Relaxed point defects in CaEr2S4 (Pnma)

Each is one defect in a periodic cell, named by the atoms that it adds and removes. Nearby atoms may have rearranged, and its site needn't be the most stable one. Unless it was free, the lattice is the bulk crystal's, which may come from another functional.

Ca in place of one S atom (Ca13Er24S47, charge +3, atomic moments summing to 0.4 μB), loosely relaxed in r2SCAN:
84
Lattice="0 -11.5844 0 -12.8706 0 0 0 0 -13.0338" pbc="T T T"
S -3.253 -6.783 -12.678
S -3.253 -2.87 -12.675
S -3.14 -10.619 -12.589
Ca -11.045 -10.622 -12.009
Ca -11.101 -6.704 -12.005
Er -5.039 -4.827 -11.957
Ca -11.106 -2.945 -11.998
Er -4.985 -8.676 -11.931
Er -4.986 -0.975 -11.93
S -6.807 -10.619 -11.582
S -6.824 -6.765 -11.493
S -0.37 -4.828 -11.477
S -6.824 -2.889 -11.494
S -0.163 -8.66 -11.016
S -0.159 -0.989 -10.995
Er -1.923 -6.697 -10.362
Er -1.916 -2.955 -10.36
Er -1.904 -10.618 -10.243
S -9.773 -8.725 -10.195
S -9.781 -0.94 -10.183
S -10.096 -4.838 -9.881
S -3.627 -8.686 -9.566
S -3.694 -4.826 -9.596
S -3.626 -0.968 -9.565
Er -8.138 -10.625 -9.303
Er -8.293 -2.917 -9.151
Er -8.292 -6.752 -9.15
Er -11.765 -8.46 -8.545
Er -11.754 -1.194 -8.499
S -6.841 -8.712 -8.007
S -0.598 -6.602 -8.003
S -6.873 -4.834 -7.974
S -0.594 -3.057 -8
S -6.843 -0.953 -8.008
S -0.248 -10.61 -7.851
Ca -4.748 -6.748 -7.57
Ca -4.75 -2.909 -7.57
Ca -4.778 -10.622 -7.526
Er -11.494 -4.833 -7.501
S -9.957 -7.022 -6.987
S -9.937 -2.671 -6.984
S -3.141 -8.692 -6.148
S -3.14 -4.824 -6.126
S -3.139 -0.967 -6.149
Ca -11.028 -10.578 -5.81
Ca -8.007 -8.562 -5.424
Er -1.416 -6.746 -5.375
Ca -8.153 -4.826 -5.401
Er -1.407 -2.906 -5.372
Ca -8.02 -1.09 -5.424
Er -1.561 -10.622 -5.274
S -6.09 -10.618 -4.898
S -6.05 -6.726 -4.949
S -12.435 -4.83 -4.928
S -6.053 -2.928 -4.948
S -12.595 -8.712 -4.755
S -12.556 -0.936 -4.812
Er -4.579 -0.991 -3.852
Er -4.576 -8.662 -3.849
Er -4.532 -4.826 -3.833
S -9.36 -10.612 -3.667
S -9.25 -6.754 -3.444
S -9.249 -2.897 -3.443
S -2.811 -6.76 -3.064
S -2.809 -2.891 -3.066
S -2.895 -10.622 -3.002
Er -11.016 -8.632 -2.554
Er -10.971 -4.825 -2.616
Er -11.019 -1.014 -2.569
S -5.932 -8.677 -1.513
S -12.479 -6.749 -1.458
S -5.959 -4.824 -1.516
S -12.479 -2.897 -1.466
S -5.927 -0.976 -1.513
S -12.47 -10.621 -1.405
Er -7.72 -10.621 -1.181
Ca -1.708 -8.687 -1.176
Ca -1.711 -0.967 -1.167
Er -7.757 -6.755 -1.109
Er -7.758 -2.893 -1.109
Ca -1.68 -4.825 -1.038
S -9.461 -8.72 -0.427
S -9.492 -4.822 -0.351
S -9.468 -0.932 -0.433

Er in place of one S atom (Ca12Er25S47, charge +1), loosely relaxed in r2SCAN:
84
Lattice="0 -11.5844 0 -12.8706 0 0 0 0 -13.0338" pbc="T T T"
S -3.28 -10.619 -12.684
S -3.337 -6.765 -12.654
S -3.336 -2.887 -12.653
Ca -11.544 -10.603 -12.168
Er -5.001 -8.723 -11.938
Ca -11.141 -6.737 -11.935
Er -5.064 -4.825 -11.896
Ca -11.142 -2.907 -11.945
Er -5.003 -0.929 -11.937
Er -8.436 -10.649 -11.717
S -0.381 -8.656 -11.46
S -6.878 -6.847 -11.49
S -0.352 -4.827 -11.474
S -6.881 -2.809 -11.494
S -0.375 -0.988 -11.46
Er -1.899 -10.617 -10.362
Er -1.888 -6.728 -10.374
Er -1.883 -2.923 -10.377
S -9.842 -8.861 -10.034
S -9.845 -0.814 -10.023
S -10.025 -4.834 -9.94
S -3.629 -8.688 -9.604
S -3.632 -4.825 -9.585
S -3.625 -0.967 -9.604
Er -8.271 -6.767 -9.135
Er -8.27 -2.9 -9.135
Er -8.273 -10.622 -8.621
S -0.45 -10.623 -8.061
S -0.437 -6.753 -8.06
S -6.791 -4.835 -8.065
S -0.442 -2.908 -8.058
S -6.745 -8.668 -7.906
S -6.744 -0.995 -7.907
Ca -4.652 -10.623 -7.689
Er -11.512 -8.687 -7.637
Er -11.472 -4.829 -7.616
Er -11.513 -0.977 -7.644
Ca -4.718 -6.742 -7.543
Ca -4.718 -2.919 -7.546
S -9.753 -6.777 -6.896
S -9.75 -2.884 -6.895
S -9.901 -10.626 -6.731
S -3.129 -8.715 -6.164
S -3.133 -0.947 -6.163
S -3.101 -4.829 -6.149
Ca -8.107 -4.831 -5.451
Er -1.375 -10.625 -5.419
Ca -8.159 -8.613 -5.395
Er -1.37 -6.757 -5.438
Er -1.37 -2.901 -5.437
Ca -8.154 -1.048 -5.398
S -12.416 -8.676 -5.025
S -12.415 -4.829 -4.978
S -12.412 -0.986 -5.027
S -6.038 -6.745 -4.934
S -6.037 -2.915 -4.931
S -6.238 -10.621 -4.527
Er -4.499 -8.651 -3.86
Er -4.53 -4.832 -3.853
Er -4.498 -1.008 -3.858
S -9.463 -10.622 -3.647
S -9.217 -6.773 -3.402
S -9.222 -2.894 -3.4
S -2.786 -10.621 -3.1
S -2.746 -6.751 -3.077
S -2.75 -2.911 -3.081
Er -11.018 -8.671 -2.688
Er -11.02 -0.988 -2.694
Er -10.968 -4.831 -2.626
Er -7.49 -10.632 -1.953
S -12.543 -10.624 -1.653
S -5.866 -8.612 -1.509
S -12.436 -6.77 -1.486
S -5.956 -4.833 -1.486
S -12.444 -2.888 -1.495
S -5.855 -1.052 -1.505
Ca -1.707 -8.665 -1.097
Er -7.767 -6.752 -1.077
Er -7.766 -2.913 -1.087
Ca -1.705 -0.99 -1.096
Ca -1.675 -4.828 -1.041
S -9.368 -8.885 -0.462
S -9.362 -0.791 -0.473
S -9.513 -4.829 -0.335

Er in place of one S atom (Ca12Er25S47, charge +3), relaxed in r2SCAN:
84
Lattice="0 -11.5844 0 -12.8706 0 0 0 0 -13.0338" pbc="T T T"
S -3.238 -6.789 -12.663
S -3.24 -2.866 -12.662
S -3.137 -10.619 -12.566
Ca -11.054 -10.619 -12.013
Ca -11.101 -6.707 -11.998
Er -5.02 -4.828 -11.953
Ca -11.103 -2.946 -11.995
Er -4.975 -8.676 -11.885
Er -4.977 -0.975 -11.887
S -6.799 -10.617 -11.481
S -6.815 -6.757 -11.509
S -0.361 -4.829 -11.484
S -6.814 -2.899 -11.509
S -0.142 -8.681 -10.996
S -0.143 -0.971 -10.994
Er -1.892 -6.707 -10.344
Er -1.889 -2.948 -10.344
Er -1.884 -10.619 -10.22
S -9.753 -8.691 -10.239
S -9.756 -0.964 -10.234
S -10.092 -4.828 -9.905
S -3.667 -4.826 -9.594
S -3.604 -8.682 -9.545
S -3.605 -0.973 -9.547
Er -8.27 -10.619 -9.151
Er -8.283 -6.734 -9.175
Er -8.282 -2.922 -9.174
Er -11.672 -8.526 -8.506
Er -11.675 -1.128 -8.497
S -6.826 -8.69 -8.037
S -0.555 -6.655 -7.992
S -6.852 -4.829 -7.994
S -0.557 -3.001 -7.989
S -6.829 -0.964 -8.034
S -0.301 -10.616 -7.792
Ca -4.802 -10.62 -7.56
Ca -4.757 -6.746 -7.584
Ca -4.759 -2.908 -7.585
Er -11.499 -4.828 -7.53
S -9.919 -6.96 -6.994
S -9.918 -2.698 -6.996
S -3.168 -8.68 -6.143
S -3.145 -4.826 -6.141
S -3.169 -0.976 -6.146
Er -11.146 -10.613 -5.765
Ca -8.046 -8.577 -5.504
Ca -8.051 -1.079 -5.497
Er -1.43 -6.732 -5.4
Ca -8.181 -4.827 -5.439
Er -1.43 -2.921 -5.395
Er -1.657 -10.622 -5.287
S -6.075 -6.726 -4.952
S -6.076 -2.928 -4.951
S -6.116 -10.619 -4.909
S -12.449 -4.826 -4.934
S -12.581 -8.734 -4.795
S -12.571 -0.922 -4.807
S -9.455 -10.618 -3.798
Er -4.617 -8.66 -3.845
Er -4.547 -4.827 -3.846
Er -4.616 -0.995 -3.847
S -9.259 -6.763 -3.447
S -9.26 -2.89 -3.447
S -2.819 -6.764 -3.078
S -2.819 -2.89 -3.077
S -2.921 -10.62 -2.995
Er -10.97 -4.827 -2.626
Er -11.012 -8.628 -2.545
Er -11.014 -1.023 -2.548
S -5.916 -8.68 -1.478
S -12.488 -6.757 -1.471
S -5.942 -4.825 -1.52
S -12.488 -2.895 -1.474
S -5.912 -0.975 -1.481
S -12.478 -10.619 -1.418
Ca -1.735 -8.689 -1.166
Ca -1.735 -0.967 -1.164
Er -7.747 -6.749 -1.122
Er -7.747 -2.901 -1.122
Er -7.649 -10.622 -0.985
Ca -1.69 -4.827 -1.044
S -9.455 -8.727 -0.444
S -9.494 -4.823 -0.364
S -9.46 -0.926 -0.445

Er in place of one S atom (Ca12Er25S47, charge +5), relaxed in r2SCAN:
84
Lattice="0 -11.5844 0 -12.8706 0 0 0 0 -13.0338" pbc="T T T"
S -3.26 -6.762 -12.689
S -3.26 -2.893 -12.686
S -3.143 -10.62 -12.602
Ca -11.048 -10.622 -12.03
Ca -11.111 -6.699 -12.029
Ca -11.114 -2.954 -12.024
Er -4.961 -8.645 -11.937
Er -5.059 -4.828 -11.947
Er -4.962 -1.008 -11.938
S -6.745 -10.619 -11.694
S -6.835 -6.776 -11.464
S -0.369 -4.829 -11.481
S -6.834 -2.879 -11.466
S -0.198 -8.652 -11.07
S -0.195 -0.999 -11.054
Er -1.952 -6.68 -10.375
Er -1.947 -2.974 -10.372
Er -1.945 -10.619 -10.304
S -9.76 -8.77 -10.2
S -9.766 -0.894 -10.191
S -10.132 -4.838 -9.828
S -3.628 -8.695 -9.56
S -3.727 -4.827 -9.588
S -3.627 -0.961 -9.56
Er -8.005 -10.624 -9.482
Er -8.312 -6.759 -9.135
Er -8.312 -2.91 -9.136
Er -11.81 -8.343 -8.666
Er -11.806 -1.311 -8.636
S -6.886 -8.744 -7.989
S -0.644 -6.558 -8.005
S -0.64 -3.104 -8.002
S -6.889 -0.919 -7.988
S -6.927 -4.834 -7.928
S -12.824 -10.61 -7.82
Ca -4.766 -6.744 -7.586
Ca -4.769 -2.912 -7.586
Ca -4.802 -10.622 -7.513
Er -11.508 -4.834 -7.451
S -10.037 -7.17 -6.988
S -10.023 -2.523 -6.991
S -3.14 -8.694 -6.157
S -3.14 -0.963 -6.159
S -3.146 -4.823 -6.121
Er -11.209 -10.582 -5.703
Ca -7.965 -8.516 -5.381
Er -1.445 -6.725 -5.386
Er -1.438 -2.922 -5.382
Ca -7.974 -1.137 -5.381
Ca -8.072 -4.824 -5.299
Er -1.675 -10.622 -5.221
S -6.011 -6.713 -4.945
S -12.449 -4.828 -4.913
S -6.013 -2.938 -4.946
S -6.109 -10.619 -4.839
S -12.575 -0.886 -4.77
S -12.608 -8.757 -4.727
S -9.422 -10.611 -3.837
Er -4.571 -8.648 -3.821
Er -4.498 -4.825 -3.795
Er -4.572 -1.004 -3.823
S -9.239 -6.757 -3.44
S -9.239 -2.893 -3.44
S -2.781 -6.766 -3.058
S -2.78 -2.884 -3.059
S -2.907 -10.62 -2.96
Er -10.958 -4.825 -2.614
Er -11.001 -8.615 -2.51
Er -11.004 -1.03 -2.524
S -5.912 -8.649 -1.507
S -12.47 -6.749 -1.475
S -5.959 -4.824 -1.512
S -12.469 -2.897 -1.48
S -5.909 -1.005 -1.508
S -12.456 -10.62 -1.422
Er -7.655 -10.621 -1.224
Ca -1.691 -8.679 -1.134
Er -7.749 -6.746 -1.086
Er -7.75 -2.902 -1.086
Ca -1.693 -0.976 -1.131
Ca -1.672 -4.825 -1.036
S -9.427 -8.749 -0.442
S -9.434 -0.903 -0.447
S -9.498 -4.823 -0.335

Er in place of one S atom (Ca12Er25S47, charge +2, atomic moments summing to 0.8 μB), loosely relaxed in r2SCAN:
84
Lattice="0 -11.5844 0 -12.8706 0 0 0 0 -13.0338" pbc="T T T"
S -3.277 -10.622 -12.694
S -3.318 -6.745 -12.66
S -3.317 -2.914 -12.659
Ca -11.498 -10.619 -12.103
Er -4.973 -8.703 -11.965
Er -4.973 -0.954 -11.967
Ca -11.144 -6.755 -11.934
Er -5.069 -4.828 -11.896
Ca -11.145 -2.897 -11.942
Er -8.348 -10.626 -11.732
S -0.392 -8.658 -11.459
S -6.868 -6.866 -11.489
S -0.354 -4.829 -11.475
S -6.869 -2.791 -11.492
S -0.392 -1 -11.459
Er -1.896 -10.621 -10.368
Er -1.887 -6.726 -10.374
Er -1.886 -2.931 -10.374
S -9.882 -8.827 -10.018
S -9.882 -0.835 -10.017
S -10.025 -4.83 -9.934
S -3.627 -8.688 -9.619
S -3.639 -4.829 -9.592
S -3.627 -0.97 -9.62
Er -8.282 -6.764 -9.142
Er -8.28 -2.898 -9.143
Er -8.295 -10.622 -8.614
S -0.451 -10.623 -8.059
S -0.438 -6.752 -8.055
S -6.796 -4.831 -8.069
S -0.437 -2.909 -8.055
S -6.751 -8.668 -7.926
S -6.751 -0.992 -7.925
Ca -4.637 -10.621 -7.685
Er -11.518 -8.69 -7.662
Er -11.518 -0.97 -7.665
Er -11.487 -4.831 -7.62
Ca -4.711 -2.918 -7.551
Ca -4.712 -6.74 -7.549
S -9.757 -6.782 -6.897
S -9.757 -2.88 -6.898
S -9.93 -10.623 -6.704
S -3.12 -8.711 -6.171
S -3.096 -4.83 -6.151
S -3.119 -0.949 -6.17
Er -1.362 -10.622 -5.41
Ca -8.161 -8.616 -5.389
Er -1.358 -6.757 -5.431
Ca -8.106 -4.831 -5.449
Er -1.357 -2.904 -5.432
Ca -8.16 -1.047 -5.392
S -12.422 -8.678 -5.02
S -12.411 -4.831 -4.982
S -12.422 -0.982 -5.021
S -6.034 -6.745 -4.941
S -6.034 -2.916 -4.939
S -6.232 -10.622 -4.546
Er -4.49 -8.653 -3.867
Er -4.49 -1.007 -3.866
Er -4.526 -4.832 -3.847
S -9.464 -10.623 -3.618
S -9.227 -6.771 -3.39
S -9.227 -2.891 -3.392
S -2.786 -10.623 -3.101
S -2.751 -6.752 -3.083
S -2.752 -2.91 -3.085
Er -11.024 -8.672 -2.679
Er -11.025 -0.988 -2.681
Er -10.973 -4.831 -2.628
Er -7.484 -10.622 -1.932
S -12.527 -10.622 -1.614
S -5.872 -8.598 -1.522
S -12.441 -6.766 -1.491
S -5.97 -4.832 -1.482
S -12.443 -2.895 -1.495
S -5.875 -1.063 -1.523
Ca -1.697 -8.667 -1.091
Er -7.776 -6.754 -1.083
Ca -1.666 -4.83 -1.053
Er -7.777 -2.91 -1.085
Ca -1.697 -0.993 -1.091
S -9.392 -8.86 -0.448
S -9.394 -0.805 -0.446
S -9.519 -4.831 -0.332

Er in place of one S atom (Ca12Er25S47, charge +4, atomic moments summing to 0.5 μB), loosely relaxed in r2SCAN:
84
Lattice="0 -11.5844 0 -12.8706 0 0 0 0 -13.0338" pbc="T T T"
S -3.247 -6.781 -12.673
S -3.249 -2.874 -12.672
S -3.136 -10.62 -12.578
Ca -11.054 -10.619 -12.018
Ca -11.102 -6.7 -12.013
Er -5.036 -4.828 -11.951
Ca -11.103 -2.953 -12.008
Er -4.968 -8.662 -11.908
Er -4.969 -0.99 -11.909
S -6.782 -10.618 -11.566
S -6.823 -6.764 -11.494
S -0.364 -4.83 -11.482
S -6.823 -2.891 -11.494
S -0.159 -8.665 -11.009
S -0.16 -0.987 -11.004
Er -1.917 -6.694 -10.358
Er -1.914 -2.962 -10.36
Er -1.91 -10.618 -10.255
S -9.762 -8.724 -10.213
S -9.765 -0.931 -10.209
S -10.106 -4.829 -9.877
S -3.613 -8.688 -9.55
S -3.692 -4.827 -9.591
S -3.613 -0.968 -9.552
Er -8.136 -10.619 -9.31
Er -8.292 -6.742 -9.163
Er -8.293 -2.915 -9.163
Er -11.741 -8.434 -8.56
Er -11.742 -1.223 -8.551
S -6.844 -8.705 -8.021
S -0.599 -6.605 -7.997
S -6.883 -4.828 -7.973
S -0.602 -3.052 -7.995
S -6.848 -0.949 -8.019
S -0.157 -10.618 -7.791
Ca -4.761 -6.742 -7.583
Ca -4.761 -2.911 -7.584
Ca -4.802 -10.62 -7.537
Er -11.503 -4.827 -7.499
S -9.962 -7.023 -6.992
S -9.958 -2.635 -6.992
S -3.154 -8.687 -6.145
S -3.144 -4.826 -6.129
S -3.154 -0.969 -6.147
Er -11.161 -10.611 -5.749
Ca -8.014 -8.558 -5.457
Ca -8.017 -1.097 -5.451
Er -1.436 -6.731 -5.383
Ca -8.144 -4.828 -5.395
Er -1.434 -2.922 -5.381
Er -1.658 -10.621 -5.256
S -6.054 -6.723 -4.951
S -6.053 -2.932 -4.951
S -6.113 -10.618 -4.885
S -12.449 -4.827 -4.927
S -12.576 -8.743 -4.778
S -12.566 -0.912 -4.791
S -9.444 -10.617 -3.802
Er -4.605 -8.654 -3.837
Er -4.539 -4.827 -3.825
Er -4.606 -0.999 -3.839
S -9.25 -6.761 -3.447
S -9.25 -2.892 -3.447
S -2.81 -6.765 -3.069
S -2.811 -2.887 -3.07
S -2.922 -10.62 -2.984
Er -10.964 -4.827 -2.622
Er -11.006 -8.619 -2.529
Er -11.008 -1.032 -2.533
S -5.911 -8.673 -1.489
S -12.483 -6.752 -1.472
S -5.953 -4.825 -1.513
S -12.483 -2.899 -1.475
S -5.908 -0.982 -1.49
S -12.467 -10.619 -1.42
Ca -1.717 -8.686 -1.161
Ca -1.718 -0.97 -1.159
Er -7.659 -10.621 -1.092
Er -7.748 -6.755 -1.113
Er -7.748 -2.896 -1.112
Ca -1.685 -4.827 -1.04
S -9.444 -8.737 -0.438
S -9.487 -4.824 -0.357
S -9.449 -0.916 -0.439

Er in place of one Ca atom (Ca23Er49S96, charge +1), relaxed in r2SCAN:
168
Lattice="-12.8706 -11.5844 0 12.8706 -11.5844 0 0 -11.5844 13.0338" pbc="T T T"
S -3.302 -18.348 0.338
S -3.317 -14.481 0.338
S 9.569 -14.472 0.338
S -3.322 -10.618 0.336
S 9.56 -10.618 0.339
S -3.317 -6.754 0.338
Er 1.68 -22.202 1.082
Ca 1.683 -18.312 1.071
Er -5.053 -16.412 1.078
Er 7.818 -16.407 1.078
Ca 1.684 -14.472 1.072
Er -5.053 -12.549 1.081
Er 7.812 -12.549 1.074
Ca 1.682 -10.617 1.072
Er -5.053 -8.686 1.081
Er 7.812 -8.686 1.074
Ca 1.683 -6.762 1.072
Ca 1.683 -2.923 1.071
S -0.332 -24.078 1.523
S -0.333 -20.326 1.523
S -6.868 -18.338 1.525
S 5.997 -18.34 1.529
S -0.39 -16.415 1.534
S -6.873 -14.479 1.529
S 6.003 -14.482 1.525
S -0.392 -12.55 1.534
S -6.87 -10.618 1.522
S 6.003 -10.618 1.526
S -0.392 -8.685 1.534
S -0.391 -4.819 1.534
Er -1.909 -22.202 2.647
Er -1.884 -18.336 2.633
Er -1.887 -14.478 2.635
Er 10.986 -14.484 2.634
Er -1.887 -10.618 2.63
Er -1.887 -6.757 2.634
S 2.766 -20.334 3.053
S -10.073 -16.401 3.092
S 2.798 -16.42 3.092
S 2.799 -12.551 3.098
S -10.105 -12.487 3.053
S 2.798 -8.685 3.098
S -3.623 -20.27 3.402
S -3.625 -16.423 3.406
S 9.245 -16.397 3.406
S -3.636 -12.551 3.408
S 9.247 -12.55 3.402
S -3.636 -8.685 3.408
Er 4.567 -22.202 3.878
Er -8.325 -18.339 3.868
Er 4.544 -18.342 3.86
Er -8.327 -14.478 3.86
Er 4.545 -14.481 3.868
Er 4.547 -10.618 3.87
S -0.436 -26.058 4.968
S -0.446 -22.203 4.977
S -6.822 -20.267 4.962
S 6.04 -20.268 4.96
S -0.436 -18.347 4.967
S -6.83 -16.398 4.955
S 6.041 -16.423 4.955
S -0.432 -14.479 4.978
S -6.83 -12.553 4.96
S 6.048 -12.553 4.962
S -0.428 -10.618 4.971
S -0.432 -6.757 4.978
Er 1.366 -24.124 5.438
Ca -4.758 -22.202 5.438
Er 1.366 -20.281 5.438
Ca -4.751 -18.337 5.43
Ca 8.12 -18.34 5.431
Er -11.495 -16.407 5.424
Er 1.376 -16.414 5.423
Ca -4.751 -14.48 5.431
Ca 8.12 -14.483 5.43
Er 1.383 -12.549 5.427
Ca -4.748 -10.618 5.428
Er 1.383 -8.686 5.427
S 3.115 -18.358 6.147
S -9.755 -14.462 6.147
S 3.119 -22.202 6.161
S -9.75 -18.335 6.169
S 3.12 -14.485 6.169
S 3.121 -10.618 6.169
S -3.124 -24.134 6.853
S -3.124 -20.271 6.853
S 9.751 -20.269 6.851
S -3.118 -16.41 6.854
S 9.752 -16.411 6.853
S -3.119 -12.551 6.851
Er -1.382 -26.063 7.596
Ca 4.752 -24.131 7.593
Er -1.389 -22.202 7.604
Ca -8.119 -20.271 7.588
Ca 4.752 -20.274 7.593
Er -1.383 -18.342 7.596
Er 11.492 -18.34 7.597
Ca -8.119 -16.405 7.585
Ca 4.751 -16.416 7.585
Er -1.378 -14.481 7.597
Ca 4.752 -12.55 7.587
Er -1.387 -10.618 7.575
S 0.436 -27.993 8.042
S 0.431 -24.13 8.043
S 0.431 -20.275 8.043
S -6.051 -18.338 8.049
S 0.436 -16.412 8.042
S 6.82 -14.483 8.049
S -6.054 -22.202 8.059
S 6.832 -22.202 8.053
S 6.825 -18.344 8.054
S -6.045 -14.476 8.053
S 0.428 -12.538 8.06
S 0.428 -8.697 8.061
Er -4.551 -24.134 9.146
Er -4.551 -20.27 9.147
Er 8.328 -20.271 9.148
Er -4.549 -16.411 9.148
Er 8.321 -16.409 9.148
Er -4.543 -12.549 9.148
S 3.636 -26.07 9.607
S -9.245 -22.202 9.623
S 3.638 -22.202 9.61
S -9.235 -18.358 9.636
S 3.635 -18.334 9.607
S 3.636 -14.462 9.636
S -2.803 -26.062 9.923
S -2.81 -22.202 9.928
S 10.097 -22.202 9.926
S -2.803 -18.343 9.923
S 10.071 -18.34 9.925
S -2.8 -14.48 9.925
Er 1.885 -27.993 10.386
Er 1.891 -24.133 10.386
Er -10.986 -20.265 10.38
Er 1.891 -20.272 10.386
Er 1.885 -16.411 10.386
Er 1.884 -12.555 10.38
S 0.389 -29.931 11.49
S 0.391 -26.064 11.483
S -6.017 -24.136 11.494
S 6.874 -24.134 11.491
S 0.391 -22.202 11.479
S -6.018 -20.268 11.494
S 6.874 -20.271 11.491
S 0.39 -18.341 11.482
S -6.011 -16.421 11.497
S 6.86 -16.399 11.496
S 0.389 -14.473 11.49
S -12.436 -22.202 11.607
Ca -1.697 -31.856 11.931
Ca -1.685 -27.992 11.94
Er 5.057 -26.062 11.939
Ca -1.684 -24.132 11.945
Er -7.801 -22.202 11.936
Er 5.057 -22.202 11.939
Ca -1.684 -20.272 11.945
Er 5.057 -18.343 11.938
Ca -1.685 -16.413 11.94
Ca -1.697 -12.549 11.931
Er -7.818 -26.067 11.963
Er -7.818 -18.337 11.963
S 3.314 -27.996 12.685
S -9.603 -24.082 12.725
S 3.317 -24.133 12.682
S -9.603 -20.322 12.725
S 3.317 -20.271 12.681
S 3.314 -16.408 12.685

Ca in place of one Er atom (Ca25Er47S96, charge -1), relaxed in r2SCAN:
168
Lattice="-12.8706 -11.5844 0 12.8706 -11.5844 0 0 -11.5844 13.0338" pbc="T T T"
S -3.315 -14.475 0.34
S -3.315 -10.619 0.338
S 9.568 -10.62 0.338
S -3.315 -6.764 0.34
S -3.3 -18.33 0.35
S 9.571 -14.493 0.35
Ca 1.718 -10.619 1.046
Ca 1.683 -22.203 1.08
Ca 1.686 -18.341 1.079
Er -5.054 -16.412 1.075
Er 7.817 -16.411 1.075
Ca 1.688 -14.477 1.062
Er -5.052 -12.547 1.082
Er 7.808 -12.545 1.067
Er -5.052 -8.691 1.081
Er 7.808 -8.694 1.066
Ca 1.688 -6.761 1.062
Ca 1.687 -2.898 1.079
S -0.387 -24.135 1.544
S -0.387 -20.273 1.544
S -6.86 -18.336 1.549
S 6.007 -18.349 1.537
S -0.384 -16.406 1.544
S -6.864 -14.474 1.536
S 6.01 -14.489 1.549
S -0.387 -12.548 1.541
S -6.867 -10.619 1.529
S -0.387 -8.69 1.541
S -0.384 -4.832 1.545
S 6.066 -10.619 1.619
Er -1.896 -22.204 2.635
Er -1.887 -18.339 2.637
Er -1.886 -14.477 2.634
Er 10.983 -14.483 2.637
Er -1.881 -10.619 2.632
Er -1.886 -6.762 2.634
S 2.802 -20.271 3.095
S -10.065 -16.412 3.103
S 2.805 -16.411 3.103
S -10.068 -12.552 3.095
S 2.804 -12.545 3.111
S 2.804 -8.693 3.111
S -3.628 -20.262 3.413
S -3.636 -16.406 3.41
S 9.234 -16.417 3.41
S 9.243 -12.56 3.413
S -3.634 -12.546 3.41
S -3.635 -8.692 3.41
Er 4.548 -22.204 3.868
Er -8.324 -18.347 3.877
Er 4.547 -18.343 3.876
Er -8.323 -14.48 3.876
Er 4.547 -14.476 3.876
Er 4.563 -10.619 3.871
S -0.434 -26.068 4.981
S -0.44 -22.204 4.977
S -6.828 -20.266 4.994
S 6.044 -20.276 4.971
S -0.434 -18.34 4.981
S -6.826 -16.409 4.97
S 6.045 -16.413 4.97
S -0.429 -14.476 4.975
S 6.043 -12.557 4.995
S -6.827 -12.547 4.971
S -0.43 -10.619 4.977
S -0.428 -6.762 4.975
Er 1.376 -24.134 5.428
Ca -4.752 -22.203 5.413
Er 1.376 -20.273 5.429
Ca -4.751 -18.342 5.431
Ca 8.12 -18.344 5.43
Er -11.49 -16.412 5.43
Er 1.381 -16.411 5.43
Ca -4.751 -14.479 5.431
Ca 8.12 -14.481 5.431
Er 1.386 -12.547 5.431
Ca -4.754 -10.619 5.442
Er 1.386 -8.691 5.431
S 3.116 -22.204 6.142
S -9.752 -18.341 6.175
S 3.119 -18.345 6.17
S -9.752 -14.478 6.169
S 3.119 -14.482 6.175
S 3.121 -10.619 6.179
S -3.123 -24.133 6.856
S -3.123 -20.274 6.856
S 9.75 -20.273 6.859
S -3.124 -16.41 6.858
S 9.747 -16.413 6.857
S -3.12 -12.55 6.858
Er -1.382 -26.066 7.601
Ca 4.738 -24.123 7.609
Er -1.376 -22.203 7.6
Ca -8.121 -20.272 7.601
Ca 4.738 -20.284 7.609
Er -1.382 -18.341 7.601
Er 11.49 -18.344 7.593
Ca -8.116 -16.407 7.598
Ca 4.754 -16.416 7.598
Er -1.381 -14.479 7.594
Ca 4.75 -12.551 7.601
Er -1.383 -10.619 7.597
S 0.434 -27.998 8.047
S 0.427 -24.141 8.043
S 0.427 -20.266 8.043
S 6.83 -18.345 8.045
S 0.434 -16.409 8.048
S -6.041 -14.478 8.045
S -6.045 -22.203 8.054
S 6.823 -22.204 8.072
S -6.045 -18.341 8.061
S 6.826 -14.482 8.061
S 0.434 -12.549 8.052
S 0.434 -8.689 8.052
Er -4.548 -24.133 9.152
Er -4.548 -20.274 9.153
Er 8.318 -20.27 9.176
Er -4.552 -16.406 9.159
Er 8.319 -16.417 9.159
Er -4.553 -12.553 9.176
S 3.558 -22.204 9.528
S 3.646 -26.075 9.616
S -9.232 -22.204 9.622
S -9.233 -18.347 9.619
S 3.645 -18.332 9.616
S 3.638 -14.476 9.619
S -2.809 -26.064 9.928
S -2.802 -22.204 9.928
S 10.079 -22.204 9.925
S -2.809 -18.343 9.928
S 10.084 -18.336 9.922
S -2.787 -14.487 9.923
Er 1.891 -27.993 10.398
Er 1.908 -24.125 10.402
Er -10.982 -20.274 10.396
Er 1.909 -20.283 10.403
Er 1.891 -16.414 10.398
Er 1.889 -12.549 10.397
S 0.392 -29.932 11.491
S -6.007 -27.977 11.499
S 0.375 -26.076 11.474
S 6.953 -24.22 11.506
S -5.998 -24.129 11.5
S 0.379 -22.204 11.486
S -5.999 -20.279 11.5
S 6.951 -20.187 11.506
S 0.374 -18.331 11.474
S -6.007 -16.429 11.499
S 0.392 -14.476 11.492
S 0.39 -10.619 11.493
Ca -1.678 -24.136 11.949
Er -7.814 -22.204 11.949
Ca 5.097 -22.204 11.91
Ca -1.679 -20.271 11.949
Ca -1.692 -31.856 11.952
Ca -1.682 -27.997 11.952
Er -7.815 -26.065 11.951
Er 5.06 -26.04 11.959
Er 5.06 -18.367 11.96
Er -7.814 -18.342 11.951
Ca -1.682 -16.41 11.952
Ca -1.692 -12.552 11.953
S 3.321 -28.007 12.69
S 3.284 -24.183 12.696
S -9.554 -24.128 12.693
S -9.553 -20.279 12.693
S 3.284 -20.225 12.697
S 3.32 -16.399 12.69
